Relaxed structures from a DFT study of atomic O adsorbed on Cu(111)

They can include metastable forms and reference structures, such as a clean host or a free molecule. Learned potentials proposed many of the starting structures, and made any amorphous part.

A slab (Cu64O), relaxed in rev-vdW-DF2 with the first 32 atoms held:
65
Lattice="10.2041 0 0 -5.102 8.837 0 0 0 20" pbc="T T F"
Cu 1.276 0.736 6
Cu 3.826 0.736 6
Cu 6.378 0.736 6
Cu 8.929 0.736 6
Cu 0 2.946 6
Cu 2.551 2.946 6
Cu 5.102 2.946 6
Cu 7.653 2.946 6
Cu -1.276 5.155 6
Cu 1.275 5.155 6
Cu 3.826 5.155 6
Cu 6.378 5.155 6
Cu -2.551 7.364 6
Cu 0 7.364 6
Cu 2.551 7.364 6
Cu 5.102 7.364 6
Cu 0 0 8.083
Cu 2.551 0 8.083
Cu 5.102 0 8.083
Cu 7.653 0 8.083
Cu -1.276 2.209 8.083
Cu 1.275 2.209 8.083
Cu 3.826 2.209 8.083
Cu 6.378 2.209 8.083
Cu -2.551 4.418 8.083
Cu 0 4.418 8.083
Cu 2.551 4.418 8.083
Cu 5.102 4.418 8.083
Cu -3.827 6.628 8.083
Cu -1.276 6.628 8.083
Cu 1.276 6.628 8.083
Cu 3.826 6.628 8.083
Cu 2.523 1.485 10.14
Cu 5.077 1.487 10.146
Cu 7.632 1.486 10.145
Cu 3.802 3.7 10.14
Cu 6.357 3.697 10.142
Cu 5.077 5.911 10.13
Cu -3.857 8.113 10.13
Cu -1.299 8.111 10.142
Cu 1.254 8.112 10.145
Cu 3.807 8.112 10.128
Cu -0.029 1.505 10.171
Cu -1.292 3.699 10.168
Cu 1.247 3.699 10.161
Cu -2.555 5.893 10.174
Cu -0.023 5.897 10.168
Cu 2.508 5.9 10.171
Cu 1.25 0.735 12.191
Cu 8.889 0.732 12.191
Cu 3.793 0.754 12.21
Cu 6.345 0.755 12.21
Cu 2.559 2.941 12.175
Cu 7.581 2.939 12.182
Cu 5.07 2.966 12.21
Cu 3.815 5.177 12.191
Cu 6.324 5.179 12.196
Cu -2.599 7.399 12.196
Cu -0.03 7.429 12.182
Cu 2.535 7.4 12.191
Cu 5.07 7.382 12.202
Cu -0.039 2.879 12.29
Cu -1.377 5.213 12.306
Cu 1.314 5.222 12.29
O -0.021 4.431 13.361

A slab (Cu64O), relaxed in rev-vdW-DF2 with the first 32 atoms held:
65
Lattice="10.2041 0 0 -5.102 8.837 0 0 0 20" pbc="T T F"
Cu 1.276 0.736 6
Cu 3.826 0.736 6
Cu 6.378 0.736 6
Cu 8.929 0.736 6
Cu 0 2.946 6
Cu 2.551 2.946 6
Cu 5.102 2.946 6
Cu 7.653 2.946 6
Cu -1.276 5.155 6
Cu 1.275 5.155 6
Cu 3.826 5.155 6
Cu 6.378 5.155 6
Cu -2.551 7.364 6
Cu 0 7.364 6
Cu 2.551 7.364 6
Cu 5.102 7.364 6
Cu 0 0 8.083
Cu 2.551 0 8.083
Cu 5.102 0 8.083
Cu 7.653 0 8.083
Cu -1.276 2.209 8.083
Cu 1.275 2.209 8.083
Cu 3.826 2.209 8.083
Cu 6.378 2.209 8.083
Cu -2.551 4.418 8.083
Cu 0 4.418 8.083
Cu 2.551 4.418 8.083
Cu 5.102 4.418 8.083
Cu -3.827 6.628 8.083
Cu -1.276 6.628 8.083
Cu 1.276 6.628 8.083
Cu 3.826 6.628 8.083
Cu -0.021 1.485 10.137
Cu 7.624 1.485 10.135
Cu -1.3 3.701 10.135
Cu 1.247 3.693 10.135
Cu 3.803 3.697 10.146
Cu 6.355 3.695 10.136
Cu 2.53 5.904 10.146
Cu 5.077 5.904 10.146
Cu 3.803 8.119 10.135
Cu 2.543 1.477 10.164
Cu 5.067 1.485 10.162
Cu -2.579 5.916 10.162
Cu -0.023 5.921 10.162
Cu -3.834 8.105 10.164
Cu -1.3 8.114 10.167
Cu 1.238 8.105 10.162
Cu 1.204 0.777 12.186
Cu 6.386 0.78 12.185
Cu 8.896 0.753 12.202
Cu -0.031 2.966 12.201
Cu 2.515 2.981 12.193
Cu 5.073 2.985 12.191
Cu 7.62 2.964 12.2
Cu -1.309 5.125 12.185
Cu 1.257 5.163 12.195
Cu 3.792 5.175 12.213
Cu 6.329 5.161 12.191
Cu 2.534 7.376 12.195
Cu 5.053 7.378 12.193
Cu 3.806 0.83 12.312
Cu -2.642 7.335 12.312
Cu 0.017 7.354 12.301
O -1.318 8.125 13.405
